Relaxed structures from a DFT study of the aqueous oxidation of the Si-Si bond of Si(SiH3)2(OH)-SiH3 (a cluster model of silicon) by HO2⁻; 2 further explicit waters, multistep oxidation

They can include metastable forms and fragments. Learned potentials proposed many of the starting structures.

The reactants' complex (15 H, 5 O and 4 Si atoms, charge -1, singlet), relaxed in B3LYP-D4 in a continuum of water:
24
pbc="F F F"
O 0.657 0.386 -1.103
Si -0.369 1.043 -0.037
Si -1.951 2.48 -1.041
Si 0.702 2.339 1.621
Si -1.639 -0.573 1.13
O 2.884 -0.534 -0.225
O 2.457 -1.247 0.959
O 0.03 -1.934 -2.124
O 1.234 -3.374 -0.177
H 2.005 -0.133 -0.573
H -2.889 3.041 -0.027
H -1.303 3.633 -1.732
H -2.775 1.77 -2.062
H 1.622 1.533 2.471
H -0.304 2.968 2.525
H 1.51 3.442 1.024
H -0.783 -1.5 1.924
H -2.447 -1.416 0.202
H -2.591 0.073 2.078
H 2.048 -2.074 0.579
H 0.225 -1.01 -1.758
H -0.936 -2.012 -2.125
H 0.763 -2.914 -0.923
H 1.849 -3.988 -0.605

The products' complex (15 H, 5 O and 4 Si atoms, charge -1, singlet), relaxed in B3LYP-D4 in a continuum of water:
24
pbc="F F F"
O 0.095 -0.367 0.865
Si 0.297 0.57 -0.422
Si 0.219 2.86 0.147
Si 2.291 0.033 -1.566
Si -2.307 -0.541 -1.69
O -0.934 0.352 -1.537
O 2.012 -0.508 2.719
O 0.113 -3.012 0.533
O -2.04 -0.014 2.407
H -0.548 -3.193 -0.15
H 1.301 3.218 1.108
H 0.381 3.744 -1.044
H -1.081 3.213 0.787
H 2.507 0.887 -2.769
H 2.283 -1.386 -2.026
H 3.481 0.207 -0.685
H -2.94 -0.186 -2.981
H -1.995 -1.993 -1.678
H -3.251 -0.248 -0.581
H 1.31 -0.451 2.01
H 0.094 -2.018 0.641
H 2.751 -0.966 2.293
H -1.243 -0.144 1.815
H -2.797 -0.056 1.804

An intermediate (15 H, 5 O and 4 Si atoms, charge -1, singlet), relaxed in B3LYP-D4 in a continuum of water:
24
pbc="F F F"
O -0.719 -1.031 -1.056
Si 0.513 0.08 -0.479
Si -0.917 1.955 -0.807
Si 2.064 0.095 -2.247
Si 1.974 1.422 1.012
O 0.516 -2.428 0.815
O 0.972 -0.993 0.85
O -3.078 -1.097 0.309
O -1.687 -2.186 2.398
H -0.501 -1.942 -0.776
H -1.615 2.347 0.458
H -0.132 3.155 -1.22
H -2.003 1.793 -1.823
H 2.681 1.445 -2.405
H 3.196 -0.849 -1.993
H 1.519 -0.278 -3.588
H 2.19 2.812 0.487
H 3.363 0.902 1.232
H 1.432 1.64 2.393
H -0.254 -2.389 1.444
H -2.265 -0.985 -0.251
H -3.438 -0.206 0.43
H -2.264 -1.74 1.728
H -1.547 -1.524 3.092
